Tetragonal Na2TiFCl4 from first principles

Na2TiFCl4 was built from Tl2TiFCl4 (P4/mmm; itself a constructed crystal) by replacing Tl by Na.

VASP relaxed the cell in HSE06, with PBE PAW potentials (F, Na_pv, Cl, Ti_sv), a 520 eV cutoff, Gaussian smearing of 0.1 eV, 25% exact exchange screened at 0.2 1/Å, and energies, forces and stresses corrected to twice the k-points along each axis by r2SCAN's change. A copy was also relaxed with r2SCAN (VASP), the machine-learned potential SevenNet-l3i5 and PBEsol (VASP).

Computing times, on virtual CPUs of a shared AMD EPYC server
Method | k-points | One run
HSE06 (VASP) | 2×2×3 | not given
PBEsol (VASP) | 6×6×12 | not given
r2SCAN (VASP) | 6×6×12 | not given
SevenNet-l3i5 | n/a | under 1 s on 1 CPU
PBEsol+DMFT (w2dynamics) | 10×6×6 | 16 min on 8 CPUs
One run is the wall time to compute the 8-atom cell from scratch, at fixed geometry with those k-points, plus any analysis of its bands, orbitals and charges, which differs between methods. Semilocal runs correct the energies, forces and stresses of HSE06 (VASP) for a coarse k-mesh, and a single run's time leaves them out. DMFT's k-points and times are for primitive cells, which can have fewer atoms, and one run covers its bands and all the iterations of its loop.

A machine-learned potential finds that this structure, once disturbed, distorts and gains at least 44 meV per atom. The HSE06 k-mesh is coarse, which can put its gap about 0.1 eV off. The density of states is a broadened average over interpolated bands, and can be 20% or more from the value at the Fermi level itself. The spins were started parallel, and another order may lie lower.

data_Na2TiFCl4
_symmetry_space_group_name_H-M 'P4/mmm'
_symmetry_Int_Tables_number 123
_cell_length_a 6.975
_cell_length_b 6.975
_cell_length_c 3.88
_cell_angle_alpha 90
_cell_angle_beta 90
_cell_angle_gamma 90
loop_
_atom_site_label
_atom_site_fract_x
_atom_site_fract_y
_atom_site_fract_z
F1 0 0 0.5
Cl1 0.2443 0.2443 0
Ti1 0 0 0
Na1 0 0.5 0.5

Property | HSE06 | r2SCAN | SevenNet-l3i5 | PBEsol
Band gap (eV) | 2.55 | 0.47 | n/a | 0.00
Formation energy (eV/atom) | −2.166 | −2.249 | −1.989 | −1.991
Spin moment per atom (μB) | 0.12 | 0.12 | n/a | 0.12
Volume per atom (Å³) | 23.60 | 23.10 | 23.48 | 22.48
Density of states at E_F (states/eV per atom) | n/a | n/a | n/a | 0.55

In HSE06 the conduction edge is mainly Ti d. Dynamical mean-field theory (PBEsol+DMFT in w2dynamics; U = 4.6 eV and J = 0.57 eV on Ti d; a static U of 4 eV on Cl p and 12 eV on F p) describes the paramagnet at 600 K. Such results depend on U and J, and a gap is typically 0.6 eV off. The paramagnet is an insulator, whose states are 87% Ti d just below the gap and 93% just above. It has a gap of about 1.1 eV and unscreened d moments of up to 1.0 μB.

At 0 K, SevenNet-l3i5 finds it unstable, with imaginary vibration at the zone centre (down to 61i cm⁻¹).